Relaxed structures from a DFT study of HCHO adsorbed on α-quartz SiO2(0001) with 9.7 geminal silanols per nm²

They can include metastable forms and reference structures, such as a clean host or a free molecule. Learned potentials proposed many of the starting structures, and made any amorphous part.

A slab (CH30O85Si35), relaxed in r2SCAN+rVV10 with the first 56 atoms held:
151
Lattice="12.8783 0 0 -6.4392 11.153 0 0 0 26" pbc="T T F"
O 4.898 0.035 5
H 0.004 0.703 5.009
O 0.299 1.628 5
H 8.283 2.296 5.009
O 8.578 3.221 5
H 3.683 3.89 5.009
O 3.978 4.815 5
H -0.916 5.483 5.009
O -0.621 6.408 5
H 7.363 7.076 5.009
O 7.658 8.001 5
H 2.764 8.669 5.009
O 3.058 9.595 5
H -1.836 10.263 5.009
H 6.634 0.006 5.192
H 2.035 1.599 5.192
H 10.314 3.192 5.192
H 5.714 4.786 5.192
H 1.115 6.379 5.192
H -3.485 7.972 5.192
H 4.794 9.565 5.192
O 7.541 0.274 5.441
O 2.942 1.867 5.441
O -1.658 3.46 5.441
O 6.621 5.053 5.441
O 2.022 6.647 5.441
O -2.578 8.24 5.441
O 5.701 9.833 5.441
Si 4.106 0.968 6.098
Si -0.493 2.562 6.098
Si 7.786 4.155 6.098
Si 3.187 5.748 6.098
Si -1.413 7.341 6.098
Si 6.866 8.935 6.098
Si 2.267 10.528 6.098
O 9.677 0.513 6.697
O 5.077 2.107 6.697
O 0.478 3.7 6.697
O 8.757 5.293 6.697
O 4.157 6.887 6.697
O -0.442 8.48 6.697
O -5.042 10.073 6.697
O -0.869 1.538 7.291
O 7.41 3.131 7.291
O 2.81 4.724 7.291
O -1.789 6.317 7.291
O 6.49 7.911 7.291
O 1.891 9.504 7.291
O -2.709 11.097 7.291
Si 10.744 0.739 7.89
Si 6.144 2.333 7.89
Si 1.545 3.926 7.89
Si -3.054 5.519 7.89
Si 5.224 7.113 7.89
Si 0.625 8.706 7.89
Si -3.974 10.299 7.89
O 6.615 0.913 8.483
O 2.027 2.511 8.49
O 10.31 4.097 8.47
O 5.688 5.691 8.486
O 1.098 7.291 8.497
O -3.507 8.877 8.485
O 4.781 10.474 8.486
O 10.054 1.57 9.088
O 5.466 3.165 9.098
O 0.86 4.763 9.09
O 9.15 6.349 9.098
O 4.544 7.946 9.094
O -0.058 9.548 9.094
O -4.64 11.14 9.1
Si 1.762 1.482 9.707
Si 10.015 3.067 9.678
Si 5.413 4.66 9.7
Si 0.824 6.253 9.706
Si -3.774 7.845 9.698
Si 4.504 9.44 9.695
Si -0.09 11.041 9.704
O 8.553 3.298 10.321
O 4.912 0.117 10.406
O 0.304 1.694 10.374
O 3.959 4.855 10.373
O -0.631 6.467 10.377
O 7.645 8.039 10.365
O 3.051 9.646 10.368
O 7.502 0.128 10.812
O 2.9 1.724 10.832
O -1.74 3.288 10.816
O 6.55 4.904 10.824
O 1.961 6.475 10.833
O -2.635 8.09 10.82
O 5.644 9.668 10.819
Si 4.194 1.048 11.52
Si -0.426 2.632 11.472
Si 7.867 4.224 11.453
Si 3.251 5.775 11.501
Si -1.336 7.407 11.488
Si 6.937 8.974 11.477
Si 2.354 10.591 11.48
O 9.874 0.523 11.98
O 0.604 3.766 11.964
O 8.935 5.323 11.955
O 4.323 6.864 12.012
O -0.267 8.499 12
O -4.864 10.062 11.98
O 5.248 2.135 12.072
O 3.712 0.191 12.803
O -0.849 1.793 12.79
O 7.463 3.369 12.758
O 2.796 4.932 12.802
O -1.796 6.579 12.799
O 6.487 8.144 12.789
O 1.905 9.761 12.79
Si 10.783 0.881 13.274
Si 6.245 2.465 13.313
Si 1.502 4.086 13.279
Si -3.049 5.668 13.263
Si 5.242 7.239 13.292
Si 0.659 8.855 13.284
Si -3.963 10.421 13.275
O 7.005 1.184 13.949
O 2.078 2.8 14.05
O -2.317 4.416 13.978
O 5.995 6.007 14.02
O 1.407 7.611 13.995
O -3.223 9.186 14.014
O 5.092 10.78 13.98
H 1.677 1.914 14.071
H 6.565 0.345 14.197
H 10.158 3.545 14.161
H 5.612 5.133 14.237
H 0.996 6.734 14.163
H -3.624 8.307 14.173
H 4.678 9.912 14.163
H -5.88 11.069 14.248
O 1.513 0.128 14.29
H 8.904 1.556 14.276
O 9.857 1.763 14.292
H -0.346 4.861 14.27
O 0.607 5.059 14.252
H 7.943 6.363 14.262
O 8.898 6.561 14.27
H 3.367 7.968 14.275
O 4.324 8.153 14.293
H -1.21 9.583 14.292
O -0.253 9.75 14.306
O 5.46 3.376 14.413
H 4.822 2.876 14.956
O 4.271 1.28 15.755
C 3.245 0.998 16.326
H 2.456 1.746 16.503
H -3.377 11.127 16.696

A slab (CH30O85Si35), relaxed in r2SCAN+rVV10 with the first 56 atoms held:
151
Lattice="12.8783 0 0 -6.4392 11.153 0 0 0 26" pbc="T T F"
O 4.898 0.035 5
H 0.004 0.703 5.009
O 0.299 1.628 5
H 8.283 2.296 5.009
O 8.578 3.221 5
H 3.683 3.89 5.009
O 3.978 4.815 5
H -0.916 5.483 5.009
O -0.621 6.408 5
H 7.363 7.076 5.009
O 7.658 8.001 5
H 2.764 8.669 5.009
O 3.058 9.595 5
H -1.836 10.263 5.009
H 6.634 0.006 5.192
H 2.035 1.599 5.192
H 10.314 3.192 5.192
H 5.714 4.786 5.192
H 1.115 6.379 5.192
H -3.485 7.972 5.192
H 4.794 9.565 5.192
O 7.541 0.274 5.441
O 2.942 1.867 5.441
O -1.658 3.46 5.441
O 6.621 5.053 5.441
O 2.022 6.647 5.441
O -2.578 8.24 5.441
O 5.701 9.833 5.441
Si 4.106 0.968 6.098
Si -0.493 2.562 6.098
Si 7.786 4.155 6.098
Si 3.187 5.748 6.098
Si -1.413 7.341 6.098
Si 6.866 8.935 6.098
Si 2.267 10.528 6.098
O 9.677 0.513 6.697
O 5.077 2.107 6.697
O 0.478 3.7 6.697
O 8.757 5.293 6.697
O 4.157 6.887 6.697
O -0.442 8.48 6.697
O -5.042 10.073 6.697
O -0.869 1.538 7.291
O 7.41 3.131 7.291
O 2.81 4.724 7.291
O -1.789 6.317 7.291
O 6.49 7.911 7.291
O 1.891 9.504 7.291
O -2.709 11.097 7.291
Si 10.744 0.739 7.89
Si 6.144 2.333 7.89
Si 1.545 3.926 7.89
Si -3.054 5.519 7.89
Si 5.224 7.113 7.89
Si 0.625 8.706 7.89
Si -3.974 10.299 7.89
O 6.622 0.913 8.479
O 2.015 2.506 8.487
O 10.302 4.1 8.483
O 5.698 5.693 8.484
O 1.097 7.287 8.486
O -3.501 8.879 8.484
O 4.768 10.471 8.489
O 10.068 1.575 9.095
O 5.467 3.166 9.097
O 0.866 4.76 9.095
O 9.149 6.354 9.097
O 4.542 7.946 9.095
O -0.054 9.543 9.094
O -4.652 11.134 9.096
Si 1.747 1.475 9.702
Si 10.03 3.069 9.697
Si 5.426 4.662 9.697
Si 0.829 6.254 9.699
Si -3.769 7.849 9.699
Si 4.497 9.439 9.703
Si -0.088 11.039 9.696
O 4.901 0.109 10.37
O 0.294 1.679 10.38
O 8.575 3.28 10.366
O 3.973 4.869 10.369
O -0.624 6.46 10.375
O 7.656 8.055 10.373
O 3.05 9.64 10.391
O 7.493 0.123 10.814
O 2.887 1.714 10.823
O -1.709 3.304 10.821
O 6.568 4.899 10.818
O 1.972 6.489 10.817
O -2.626 8.089 10.818
O 5.645 9.675 10.816
Si 4.19 1.036 11.487
Si -0.413 2.621 11.489
Si 7.868 4.215 11.477
Si 3.269 5.807 11.484
Si -1.325 7.408 11.483
Si 6.943 8.995 11.479
Si 2.337 10.586 11.497
O 9.85 0.528 11.995
O 5.24 2.139 12.011
O 0.657 3.712 11.999
O 8.936 5.311 11.985
O 4.347 6.896 11.986
O -0.25 8.497 11.985
O -4.87 10.092 11.985
O 3.739 0.175 12.778
O -0.869 1.794 12.802
O 7.423 3.376 12.785
O 2.825 4.97 12.791
O -1.784 6.582 12.797
O 6.5 8.17 12.796
O 1.878 9.775 12.815
Si 10.759 0.89 13.287
Si 6.156 2.512 13.297
Si 1.58 4.064 13.285
Si -3.034 5.676 13.277
Si 5.25 7.265 13.281
Si 0.672 8.805 13.291
Si -3.959 10.452 13.275
O 1.504 7.546 13.894
O 6.873 1.255 14.029
O 2.324 2.819 14
O -2.3 4.43 14.004
O 5.995 6.026 14.007
O -3.252 9.207 14.034
O 5.06 10.797 14.008
H 1.923 1.949 14.19
H 10.171 3.558 14.179
H 5.586 5.154 14.188
H 1.082 6.706 14.161
H 3.362 7.964 14.242
H -3.648 8.32 14.163
H -1.232 9.448 14.234
H 4.656 9.921 14.177
H 0.598 0.019 14.253
O 1.555 0.202 14.285
H 8.883 1.596 14.293
O 9.836 1.792 14.294
O 5.249 3.441 14.291
H -0.292 4.786 14.285
O 0.665 4.96 14.305
H 7.958 6.381 14.263
O 8.913 6.58 14.276
O 4.317 8.165 14.278
H 4.31 3.192 14.355
O -0.278 9.502 14.408
H 6.318 0.658 14.558
O 4.568 0.651 15.614
C -2.318 10.946 16.334
H -1.724 10.056 16.609
H -3.342 11.017 16.741

A slab (CH30O85Si35), relaxed in r2SCAN+rVV10 with the first 56 atoms held:
151
Lattice="12.8783 0 0 -6.4392 11.153 0 0 0 26" pbc="T T F"
O 4.898 0.035 5
H 0.004 0.703 5.009
O 0.299 1.628 5
H 8.283 2.296 5.009
O 8.578 3.221 5
H 3.683 3.89 5.009
O 3.978 4.815 5
H -0.916 5.483 5.009
O -0.621 6.408 5
H 7.363 7.076 5.009
O 7.658 8.001 5
H 2.764 8.669 5.009
O 3.058 9.595 5
H -1.836 10.263 5.009
H 6.634 0.006 5.192
H 2.035 1.599 5.192
H 10.314 3.192 5.192
H 5.714 4.786 5.192
H 1.115 6.379 5.192
H -3.485 7.972 5.192
H 4.794 9.565 5.192
O 7.541 0.274 5.441
O 2.942 1.867 5.441
O -1.658 3.46 5.441
O 6.621 5.053 5.441
O 2.022 6.647 5.441
O -2.578 8.24 5.441
O 5.701 9.833 5.441
Si 4.106 0.968 6.098
Si -0.493 2.562 6.098
Si 7.786 4.155 6.098
Si 3.187 5.748 6.098
Si -1.413 7.341 6.098
Si 6.866 8.935 6.098
Si 2.267 10.528 6.098
O 9.677 0.513 6.697
O 5.077 2.107 6.697
O 0.478 3.7 6.697
O 8.757 5.293 6.697
O 4.157 6.887 6.697
O -0.442 8.48 6.697
O -5.042 10.073 6.697
O -0.869 1.538 7.291
O 7.41 3.131 7.291
O 2.81 4.724 7.291
O -1.789 6.317 7.291
O 6.49 7.911 7.291
O 1.891 9.504 7.291
O -2.709 11.097 7.291
Si 10.744 0.739 7.89
Si 6.144 2.333 7.89
Si 1.545 3.926 7.89
Si -3.054 5.519 7.89
Si 5.224 7.113 7.89
Si 0.625 8.706 7.89
Si -3.974 10.299 7.89
O 6.639 0.91 8.459
O 2.006 2.504 8.491
O 10.301 4.109 8.506
O 5.69 5.689 8.482
O 1.1 7.287 8.484
O -3.506 8.879 8.484
O 4.788 10.479 8.493
O 10.059 1.577 9.088
O 5.469 3.16 9.099
O 0.866 4.76 9.095
O 9.136 6.364 9.091
O 4.561 7.955 9.101
O -0.07 9.534 9.085
O -4.652 11.13 9.099
Si 1.73 1.471 9.704
Si 10.023 3.064 9.71
Si 5.423 4.657 9.697
Si 0.826 6.254 9.695
Si -3.773 7.856 9.706
Si 4.52 9.449 9.709
Si -0.111 11.035 9.664
O 4.862 0.126 10.286
O 0.274 1.659 10.376
O 8.565 3.275 10.374
O 3.964 4.851 10.362
O -0.626 6.457 10.371
O 7.676 8.096 10.42
O 3.058 9.66 10.368
O 7.442 0.095 10.813
O 2.861 1.715 10.834
O -1.723 3.275 10.846
O 6.564 4.903 10.815
O 1.969 6.489 10.813
O -2.616 8.093 10.81
O 5.653 9.693 10.841
Si 4.188 1.033 11.44
Si -0.436 2.567 11.513
Si 7.86 4.217 11.484
Si 3.26 5.792 11.474
Si -1.327 7.403 11.479
Si 6.95 9.025 11.534
Si 2.318 10.592 11.463
O 5.254 2.131 11.949
O 9.777 0.584 11.951
O 0.638 3.648 12.037
O 8.935 5.306 11.99
O 4.343 6.874 11.974
O -0.252 8.492 11.981
O -4.887 10.12 12.097
O 3.81 0.145 12.729
O -0.898 1.706 12.804
O 7.399 3.391 12.795
O 2.8 4.964 12.781
O -1.779 6.575 12.79
O 6.467 8.17 12.819
O 1.904 9.754 12.785
Si 10.663 0.891 13.272
Si 6.145 2.48 13.259
Si 1.57 4.048 13.3
Si -3.026 5.667 13.278
Si 5.232 7.238 13.281
Si 0.66 8.844 13.274
Si -3.863 10.438 13.32
O 6.882 1.229 13.974
O 2.344 2.835 14.035
O -2.281 4.426 13.997
O 5.979 5.997 14
O 1.405 7.587 13.975
O -3.14 9.146 13.976
H 4.391 9.829 14.037
O 4.731 10.746 14.071
H 6.477 0.359 14.16
H 1.995 1.94 14.239
O 9.79 1.881 14.246
H 10.183 3.55 14.158
H 5.572 5.124 14.175
H 0.993 6.719 14.164
H 3.306 7.87 14.237
H -3.569 8.287 14.166
H 8.836 1.685 14.277
H 4.257 3.176 14.257
O 5.213 3.369 14.266
H -0.309 4.778 14.276
O 0.647 4.961 14.3
H 7.975 6.382 14.284
O 8.931 6.566 14.289
O 4.254 8.1 14.275
H -1.212 9.517 14.292
O -0.26 9.726 14.298
O 1.855 0.235 14.425
H -5.102 10.932 15.133
O 6.826 9.97 16.107
H 12.017 0.38 16.41
C 5.749 10.445 16.386
H 4.899 9.801 16.662

A slab (CH30O85Si35), relaxed in r2SCAN+rVV10 with the first 56 atoms held:
151
Lattice="12.8783 0 0 -6.4392 11.153 0 0 0 26" pbc="T T F"
O 4.898 0.035 5
H 0.004 0.703 5.009
O 0.299 1.628 5
H 8.283 2.296 5.009
O 8.578 3.221 5
H 3.683 3.89 5.009
O 3.978 4.815 5
H -0.916 5.483 5.009
O -0.621 6.408 5
H 7.363 7.076 5.009
O 7.658 8.001 5
H 2.764 8.669 5.009
O 3.058 9.595 5
H -1.836 10.263 5.009
H 6.634 0.006 5.192
H 2.035 1.599 5.192
H 10.314 3.192 5.192
H 5.714 4.786 5.192
H 1.115 6.379 5.192
H -3.485 7.972 5.192
H 4.794 9.565 5.192
O 7.541 0.274 5.441
O 2.942 1.867 5.441
O -1.658 3.46 5.441
O 6.621 5.053 5.441
O 2.022 6.647 5.441
O -2.578 8.24 5.441
O 5.701 9.833 5.441
Si 4.106 0.968 6.098
Si -0.493 2.562 6.098
Si 7.786 4.155 6.098
Si 3.187 5.748 6.098
Si -1.413 7.341 6.098
Si 6.866 8.935 6.098
Si 2.267 10.528 6.098
O 9.677 0.513 6.697
O 5.077 2.107 6.697
O 0.478 3.7 6.697
O 8.757 5.293 6.697
O 4.157 6.887 6.697
O -0.442 8.48 6.697
O -5.042 10.073 6.697
O -0.869 1.538 7.291
O 7.41 3.131 7.291
O 2.81 4.724 7.291
O -1.789 6.317 7.291
O 6.49 7.911 7.291
O 1.891 9.504 7.291
O -2.709 11.097 7.291
Si 10.744 0.739 7.89
Si 6.144 2.333 7.89
Si 1.545 3.926 7.89
Si -3.054 5.519 7.89
Si 5.224 7.113 7.89
Si 0.625 8.706 7.89
Si -3.974 10.299 7.89
O 6.617 0.915 8.49
O 2.016 2.506 8.486
O 10.297 4.099 8.485
O 5.706 5.693 8.477
O 1.097 7.287 8.487
O -3.5 8.879 8.485
O 4.773 10.47 8.483
O 10.063 1.572 9.094
O 5.466 3.168 9.095
O 0.869 4.762 9.096
O 9.145 6.353 9.095
O 4.547 7.944 9.098
O -0.057 9.543 9.094
O -4.652 11.134 9.096
Si 1.746 1.476 9.701
Si 10.021 3.067 9.697
Si 5.429 4.665 9.692
Si 0.829 6.256 9.701
Si -3.774 7.847 9.697
Si 4.505 9.44 9.698
Si -0.094 11.036 9.703
O 4.899 0.101 10.389
O 0.292 1.683 10.375
O 8.566 3.276 10.366
O 3.973 4.883 10.352
O -0.626 6.46 10.374
O 7.65 8.054 10.368
O 3.053 9.642 10.377
O 7.489 0.11 10.824
O 2.887 1.714 10.822
O -1.72 3.298 10.822
O 6.565 4.9 10.817
O 1.97 6.499 10.821
O -2.633 8.082 10.819
O 5.648 9.682 10.814
Si 4.184 1.04 11.498
Si -0.418 2.622 11.486
Si 7.863 4.216 11.48
Si 3.267 5.802 11.478
Si -1.336 7.398 11.483
Si 6.946 8.998 11.476
Si 2.346 10.58 11.489
O 9.855 0.52 11.995
O 5.24 2.142 12.015
O 0.639 3.723 11.994
O 8.937 5.311 11.979
O 4.335 6.891 12.006
O -0.264 8.491 11.991
O -4.858 10.089 11.979
O 3.731 0.202 12.805
O -0.864 1.788 12.797
O 7.422 3.386 12.793
O 2.816 4.945 12.764
O -1.784 6.57 12.798
O 6.495 8.173 12.79
O 1.899 9.746 12.802
Si 10.765 0.886 13.286
Si 6.171 2.49 13.298
Si 1.569 4.062 13.284
Si -3.037 5.665 13.277
Si 5.256 7.26 13.289
Si 0.641 8.85 13.285
Si -3.954 10.44 13.279
O 6.927 1.226 13.978
O 2.272 2.796 13.992
O -2.296 4.416 13.991
O 6.028 6.031 14.002
O 1.364 7.598 14.02
O -3.207 9.189 13.984
O 5.064 10.792 14.007
H 0.966 6.708 14.128
H 6.509 0.366 14.178
H 1.855 1.93 14.166
H 10.175 3.545 14.174
H -0.318 4.791 14.234
H 3.369 7.98 14.231
H -3.617 8.32 14.171
H 4.661 9.917 14.176
O 1.547 0.161 14.295
H 8.881 1.594 14.268
O 9.837 1.784 14.29
O 5.293 3.376 14.345
O 0.637 4.98 14.279
H 5.579 5.216 14.298
H 7.959 6.369 14.269
O 8.916 6.561 14.285
O 4.322 8.167 14.288
H -1.236 9.564 14.275
O -0.28 9.752 14.293
H -5.847 11.121 14.271
H 4.332 3.242 14.371
O 3.421 5.358 15.543
C 2.839 6.051 16.336
H 1.825 5.793 16.694
H 3.292 6.979 16.733

A slab (CH30O85Si35), relaxed in r2SCAN+rVV10 with the first 56 atoms held:
151
Lattice="12.8783 0 0 -6.4392 11.153 0 0 0 26" pbc="T T F"
O 4.898 0.035 5
H 0.004 0.703 5.009
O 0.299 1.628 5
H 8.283 2.296 5.009
O 8.578 3.221 5
H 3.683 3.89 5.009
O 3.978 4.815 5
H -0.916 5.483 5.009
O -0.621 6.408 5
H 7.363 7.076 5.009
O 7.658 8.001 5
H 2.764 8.669 5.009
O 3.058 9.595 5
H -1.836 10.263 5.009
H 6.634 0.006 5.192
H 2.035 1.599 5.192
H 10.314 3.192 5.192
H 5.714 4.786 5.192
H 1.115 6.379 5.192
H -3.485 7.972 5.192
H 4.794 9.565 5.192
O 7.541 0.274 5.441
O 2.942 1.867 5.441
O -1.658 3.46 5.441
O 6.621 5.053 5.441
O 2.022 6.647 5.441
O -2.578 8.24 5.441
O 5.701 9.833 5.441
Si 4.106 0.968 6.098
Si -0.493 2.562 6.098
Si 7.786 4.155 6.098
Si 3.187 5.748 6.098
Si -1.413 7.341 6.098
Si 6.866 8.935 6.098
Si 2.267 10.528 6.098
O 9.677 0.513 6.697
O 5.077 2.107 6.697
O 0.478 3.7 6.697
O 8.757 5.293 6.697
O 4.157 6.887 6.697
O -0.442 8.48 6.697
O -5.042 10.073 6.697
O -0.869 1.538 7.291
O 7.41 3.131 7.291
O 2.81 4.724 7.291
O -1.789 6.317 7.291
O 6.49 7.911 7.291
O 1.891 9.504 7.291
O -2.709 11.097 7.291
Si 10.744 0.739 7.89
Si 6.144 2.333 7.89
Si 1.545 3.926 7.89
Si -3.054 5.519 7.89
Si 5.224 7.113 7.89
Si 0.625 8.706 7.89
Si -3.974 10.299 7.89
O 6.616 0.914 8.484
O 2.028 2.513 8.493
O 10.324 4.096 8.458
O 5.686 5.691 8.493
O 1.103 7.298 8.512
O -3.511 8.875 8.484
O 4.776 10.47 8.48
O 10.049 1.566 9.085
O 5.466 3.163 9.1
O 0.858 4.766 9.088
O 9.147 6.344 9.098
O 4.539 7.943 9.093
O -0.063 9.554 9.091
O -4.635 11.143 9.101
Si 1.763 1.484 9.71
Si 10.009 3.068 9.662
Si 5.407 4.657 9.703
Si 0.821 6.251 9.713
Si -3.783 7.841 9.696
Si 4.496 9.439 9.69
Si -0.091 11.046 9.707
O 8.54 3.315 10.274
O 4.923 0.144 10.423
O 0.299 1.694 10.367
O 3.95 4.845 10.374
O -0.637 6.467 10.374
O 7.631 8.031 10.352
O 3.044 9.642 10.364
O 7.502 0.13 10.815
O 2.897 1.733 10.839
O -1.761 3.276 10.816
O 6.535 4.896 10.839
O -2.646 8.083 10.82
O 5.637 9.674 10.809
O 1.951 6.454 10.855
Si 7.865 4.211 11.435
Si 4.181 1.051 11.543
Si -0.444 2.621 11.463
Si 3.241 5.746 11.515
Si -1.348 7.401 11.488
Si 6.93 8.976 11.463
Si 2.35 10.585 11.48
O 9.868 0.517 11.984
O 0.573 3.769 11.954
O 8.927 5.304 11.956
O 4.315 6.825 12.043
O -0.28 8.494 11.999
O -4.867 10.056 11.957
O 5.208 2.144 12.147
O 7.487 3.304 12.711
O 3.689 0.174 12.802
O -0.853 1.78 12.785
O 2.789 4.876 12.807
O -1.803 6.564 12.793
O 6.472 8.154 12.776
O 1.896 9.752 12.787
Si 10.782 0.869 13.276
Si 6.268 2.45 13.336
Si 1.469 4.065 13.27
Si -3.054 5.652 13.262
Si 5.248 7.238 13.301
Si 0.646 8.852 13.283
Si -3.984 10.403 13.275
O 7.005 1.179 14.011
O 2.003 2.735 14.016
O -2.311 4.4 13.969
O 6.035 6.035 14.039
O 1.389 7.605 13.994
O -3.234 9.158 13.981
O 5.083 10.762 13.975
H 1.536 1.875 14.059
H 6.559 0.33 14.217
H 10.163 3.531 14.163
H 5.71 5.127 14.222
H 0.974 6.734 14.17
H -3.641 8.291 14.177
H 4.667 9.898 14.168
O 1.478 0.106 14.271
H 8.912 1.537 14.296
O 9.863 1.752 14.3
H -0.358 4.839 14.29
O 0.596 5.034 14.26
H 7.933 6.35 14.255
O 8.892 6.532 14.276
H 3.366 7.958 14.281
O 4.322 8.144 14.302
H -1.219 9.589 14.302
O -0.261 9.758 14.299
H -5.906 11.014 14.256
O 5.599 3.449 14.456
H 3.44 2.05 14.88
O 4.255 1.768 15.335
C 4.97 2.908 15.636
H 4.344 3.714 16.029
H 5.749 2.636 16.351
